Relaxed structures from a DFT study of these cases, among others:
- the removal of one surface atom as Ag(g) on bare Ag(111)
- the removal of one surface atom as AgI(g) on initially bare Ag(111), after adsorbing 1.2 I per nm²
- the reaction 1/2 I2(g) → I(surface) on initially bare Ag(111), after adsorbing 1.2 I per nm²
- the reaction I(g) → I(surface) on initially bare Ag(111), after adsorbing 1.2 I per nm²
- the reaction HI(g) → I(surface) + 1/2 H2(g) on initially bare Ag(111), after adsorbing 1.2 I per nm²
- the removal of one surface atom as Ag(g) on initially bare Ag(111), after adsorbing 1.2 I per nm²
- the removal of one surface atom as AgI(g) on initially bare Ag(111), after adsorbing 3.5 I per nm²
- the reaction 1/2 I2(g) → I(surface) on initially bare Ag(111), after adsorbing 3.5 I per nm²

They can include metastable forms and reference structures, such as a clean host or a free molecule. Learned potentials proposed many of the starting structures, and made any amorphous part.

A coverage's candidates (Ag60I), relaxed in r2SCAN+rVV10 with the first 24 atoms held:
61
Lattice="9.9855 0 0 -4.9928 8.6477 0 0 0 29" pbc="T T F"
Ag 3.329 0 2
Ag 8.321 0 2
Ag 0.832 1.441 2
Ag 5.825 1.441 2
Ag -1.664 2.883 2
Ag 3.329 2.883 2
Ag 0.832 4.324 2
Ag 5.825 4.324 2
Ag -1.664 5.765 2
Ag 3.329 5.765 2
Ag -4.161 7.206 2
Ag 0.832 7.206 2
Ag 1.664 0 4.354
Ag 6.657 0 4.354
Ag -0.832 1.441 4.354
Ag 4.161 1.441 4.354
Ag 1.664 2.883 4.354
Ag 6.657 2.883 4.354
Ag -0.832 4.324 4.354
Ag 4.161 4.324 4.354
Ag -3.329 5.765 4.354
Ag 1.664 5.765 4.354
Ag -0.832 7.206 4.354
Ag 4.161 7.206 4.354
Ag 2.489 1.43 6.692
Ag 7.484 1.426 6.688
Ag -0.002 2.879 6.701
Ag 4.99 2.863 6.701
Ag 2.491 4.317 6.689
Ag 7.483 4.312 6.692
Ag -0.004 5.758 6.689
Ag 4.982 5.754 6.688
Ag -2.513 7.195 6.701
Ag 2.49 7.195 6.689
Ag -0.005 8.632 6.688
Ag 4.982 8.636 6.687
Ag 0.816 1.414 9.018
Ag 5.82 1.402 9.046
Ag 3.311 2.863 9.017
Ag 8.304 2.856 9.018
Ag 0.827 4.317 9.047
Ag 5.809 4.305 9.017
Ag -1.674 5.741 9.016
Ag 3.31 5.75 9.044
Ag 0.827 7.184 9.044
Ag 5.792 7.183 9.045
Ag -1.674 8.625 9.017
Ag 3.31 8.617 9.043
Ag 6.612 0.03 11.397
Ag 4.131 1.425 11.364
Ag 9.15 1.44 11.356
Ag 1.651 2.843 11.367
Ag 6.643 2.875 11.366
Ag -0.863 4.295 11.367
Ag 4.158 4.279 11.351
Ag 1.619 5.69 11.397
Ag 6.654 5.733 11.364
Ag -0.872 7.183 11.351
Ag 4.206 7.184 11.396
Ag -3.331 8.634 11.366
I 2.48 7.179 13.714

A gas (AgI), relaxed in r2SCAN+rVV10:
2
AgI
Ag 0 0.008 -1.273
I 0 -0.008 1.273

A coverage's candidates (Ag60I3), relaxed in r2SCAN+rVV10 with the first 24 atoms held:
63
Lattice="9.9855 0 0 -4.9928 8.6477 0 0 0 29" pbc="T T F"
Ag 3.329 0 2
Ag 8.321 0 2
Ag 0.832 1.441 2
Ag 5.825 1.441 2
Ag -1.664 2.883 2
Ag 3.329 2.883 2
Ag 0.832 4.324 2
Ag 5.825 4.324 2
Ag -1.664 5.765 2
Ag 3.329 5.765 2
Ag -4.161 7.206 2
Ag 0.832 7.206 2
Ag 1.664 0 4.354
Ag 6.657 0 4.354
Ag -0.832 1.441 4.354
Ag 4.161 1.441 4.354
Ag 1.664 2.883 4.354
Ag 6.657 2.883 4.354
Ag -0.832 4.324 4.354
Ag 4.161 4.324 4.354
Ag -3.329 5.765 4.354
Ag 1.664 5.765 4.354
Ag -0.832 7.206 4.354
Ag 4.161 7.206 4.354
Ag 2.49 1.431 6.73
Ag 7.493 1.431 6.713
Ag -0.006 2.875 6.693
Ag 4.99 2.872 6.692
Ag 2.489 4.316 6.692
Ag 7.484 4.314 6.688
Ag 4.982 5.747 6.711
Ag -0.01 5.763 6.713
Ag -2.504 7.194 6.694
Ag 2.49 7.197 6.688
Ag -0.003 8.639 6.693
Ag 4.986 8.635 6.694
Ag 0.794 1.42 9.042
Ag 5.82 1.422 9.036
Ag 3.33 2.885 9.04
Ag 0.818 4.31 9.036
Ag 5.81 7.18 9.038
Ag -1.664 8.603 9.042
Ag 8.311 2.873 9.063
Ag 5.823 4.297 9.061
Ag -1.687 5.741 9.065
Ag 3.306 5.75 9.06
Ag 0.829 7.193 9.064
Ag 3.319 8.616 9.065
Ag -0.781 1.424 11.409
Ag 4.128 1.42 11.356
Ag 1.662 2.844 11.356
Ag 6.611 2.889 11.388
Ag 4.116 4.247 11.398
Ag -0.846 4.266 11.391
Ag 1.692 5.729 11.388
Ag -3.303 5.761 11.395
Ag -0.872 7.242 11.409
Ag 4.145 7.227 11.394
Ag -3.33 8.645 11.358
Ag 1.622 8.607 11.392
I 7.469 1.436 13.72
I 0.003 5.743 13.72
I 4.963 5.718 13.722

A coverage's candidates (Ag60I4), relaxed in r2SCAN+rVV10 with the first 24 atoms held:
64
Lattice="9.9855 0 0 -4.9928 8.6477 0 0 0 29" pbc="T T F"
Ag 3.329 0 2
Ag 8.321 0 2
Ag 0.832 1.441 2
Ag 5.825 1.441 2
Ag -1.664 2.883 2
Ag 3.329 2.883 2
Ag 0.832 4.324 2
Ag 5.825 4.324 2
Ag -1.664 5.765 2
Ag 3.329 5.765 2
Ag -4.161 7.206 2
Ag 0.832 7.206 2
Ag 1.664 0 4.354
Ag 6.657 0 4.354
Ag -0.832 1.441 4.354
Ag 4.161 1.441 4.354
Ag 1.664 2.883 4.354
Ag 6.657 2.883 4.354
Ag -0.832 4.324 4.354
Ag 4.161 4.324 4.354
Ag -3.329 5.765 4.354
Ag 1.664 5.765 4.354
Ag -0.832 7.206 4.354
Ag 4.161 7.206 4.354
Ag 2.492 1.434 6.717
Ag 7.484 1.434 6.717
Ag -0.005 2.876 6.684
Ag 4.988 2.876 6.684
Ag 2.492 4.316 6.684
Ag 7.485 4.317 6.684
Ag -0.004 5.758 6.717
Ag 4.988 5.758 6.717
Ag -2.501 7.2 6.684
Ag 2.492 7.2 6.684
Ag -0.004 8.64 6.684
Ag 4.989 8.641 6.684
Ag 0.811 1.428 9.044
Ag 5.803 1.427 9.044
Ag 3.326 2.879 9.045
Ag 8.319 2.879 9.044
Ag 0.83 4.299 9.044
Ag 5.823 4.299 9.043
Ag -1.685 5.752 9.043
Ag 3.307 5.751 9.044
Ag 0.83 7.203 9.045
Ag 5.823 7.204 9.044
Ag -1.666 8.623 9.044
Ag 3.326 8.623 9.044
Ag -0.804 1.428 11.374
Ag 4.189 1.427 11.374
Ag 1.636 2.901 11.374
Ag 6.629 2.901 11.373
Ag -0.86 4.278 11.372
Ag 4.134 4.278 11.372
Ag -3.301 5.751 11.373
Ag 1.693 5.751 11.374
Ag -0.86 7.224 11.374
Ag 4.133 7.225 11.374
Ag -3.356 8.602 11.373
Ag 1.636 8.602 11.372
I 2.488 1.425 13.696
I 7.477 1.424 13.696
I -0.01 5.748 13.696
I 4.983 5.747 13.696

A coverage's candidates (Ag60I6), relaxed in r2SCAN+rVV10 with the first 24 atoms held:
66
Lattice="9.9855 0 0 -4.9928 8.6477 0 0 0 29" pbc="T T F"
Ag 3.329 0 2
Ag 8.321 0 2
Ag 0.832 1.441 2
Ag 5.825 1.441 2
Ag -1.664 2.883 2
Ag 3.329 2.883 2
Ag 0.832 4.324 2
Ag 5.825 4.324 2
Ag -1.664 5.765 2
Ag 3.329 5.765 2
Ag -4.161 7.206 2
Ag 0.832 7.206 2
Ag 1.664 0 4.354
Ag 6.657 0 4.354
Ag -0.832 1.441 4.354
Ag 4.161 1.441 4.354
Ag 1.664 2.883 4.354
Ag 6.657 2.883 4.354
Ag -0.832 4.324 4.354
Ag 4.161 4.324 4.354
Ag -3.329 5.765 4.354
Ag 1.664 5.765 4.354
Ag -0.832 7.206 4.354
Ag 4.161 7.206 4.354
Ag 2.486 1.427 6.719
Ag 7.492 1.431 6.704
Ag 0.003 2.889 6.699
Ag 4.979 2.869 6.696
Ag 2.479 4.306 6.72
Ag 7.487 4.312 6.705
Ag 0.001 5.745 6.698
Ag 4.987 5.755 6.697
Ag -2.511 7.199 6.699
Ag 2.495 7.194 6.715
Ag -0.009 8.623 6.711
Ag 4.994 8.629 6.689
Ag 0.797 1.434 9.037
Ag 5.834 1.423 9.036
Ag 5.821 4.282 9.038
Ag -1.667 5.747 9.031
Ag 3.321 8.627 9.045
Ag 3.327 2.854 9.069
Ag 8.302 2.878 9.068
Ag 0.809 4.309 9.129
Ag 3.317 5.731 9.076
Ag 0.837 7.17 9.06
Ag 5.796 7.194 9.069
Ag -1.668 8.622 9.07
Ag 6.625 5.808 11.336
Ag 4.183 1.436 11.391
Ag 9.135 1.449 11.355
Ag 1.681 2.846 11.429
Ag 4.192 4.271 11.385
Ag -0.874 7.158 11.383
Ag 4.18 7.17 11.42
Ag -3.32 8.635 11.411
Ag -0.854 4.276 11.458
Ag 1.636 5.688 11.5
I 6.692 0.007 12.137
I 6.712 3.511 12.905
Ag 3.385 2.863 13.761
Ag -1.625 8.646 13.753
I 0.519 1.282 13.893
I 3.476 5.674 13.954
I -0.609 6.012 14.023
I 4.426 1.441 15.855

A coverage's candidates (Ag60I9), relaxed in r2SCAN+rVV10 with the first 24 atoms held:
69
Lattice="9.9855 0 0 -4.9928 8.6477 0 0 0 29" pbc="T T F"
Ag 3.329 0 2
Ag 8.321 0 2
Ag 0.832 1.441 2
Ag 5.825 1.441 2
Ag -1.664 2.883 2
Ag 3.329 2.883 2
Ag 0.832 4.324 2
Ag 5.825 4.324 2
Ag -1.664 5.765 2
Ag 3.329 5.765 2
Ag -4.161 7.206 2
Ag 0.832 7.206 2
Ag 1.664 0 4.354
Ag 6.657 0 4.354
Ag -0.832 1.441 4.354
Ag 4.161 1.441 4.354
Ag 1.664 2.883 4.354
Ag 6.657 2.883 4.354
Ag -0.832 4.324 4.354
Ag 4.161 4.324 4.354
Ag -3.329 5.765 4.354
Ag 1.664 5.765 4.354
Ag -0.832 7.206 4.354
Ag 4.161 7.206 4.354
Ag 2.489 1.447 6.707
Ag 7.486 1.435 6.7
Ag -0.004 2.877 6.716
Ag 4.987 2.884 6.695
Ag -2.49 4.321 6.709
Ag 2.495 4.316 6.681
Ag -0.003 5.758 6.672
Ag 4.986 5.758 6.691
Ag -2.498 7.205 6.703
Ag 2.495 7.204 6.718
Ag -0.008 8.634 6.682
Ag 4.987 8.64 6.714
Ag 0.824 1.436 9.05
Ag 5.778 1.42 8.989
Ag -1.667 2.888 9.042
Ag 0.826 4.301 9.045
Ag 0.815 7.207 9.037
Ag 5.807 7.162 9.024
Ag 3.321 0.017 9.054
Ag 3.332 2.912 9.086
Ag 5.824 4.313 9.054
Ag -1.63 5.761 9.068
Ag 3.328 5.761 9.051
Ag 3.312 8.604 9.07
Ag -3.249 5.744 11.326
Ag 1.597 5.737 11.306
I 7.342 1.488 11.444
Ag 4.273 1.561 11.373
Ag 1.751 2.832 11.392
Ag -0.856 4.279 11.42
Ag 4.157 4.432 11.431
Ag -0.815 7.265 11.375
I -4.229 8.456 11.637
I 2.738 6.756 13.577
I 6.158 4.407 13.694
I 0.236 2.95 13.812
Ag 3.285 3.084 13.849
Ag -0.318 5.861 13.806
I 4.126 0.203 13.854
Ag -2.801 6.765 15.072
Ag 1.765 5.061 15.662
Ag 4.556 5.823 16.245
I -4.629 8.365 16.382
I 3.638 3.315 16.741
I -0.681 5.844 16.735
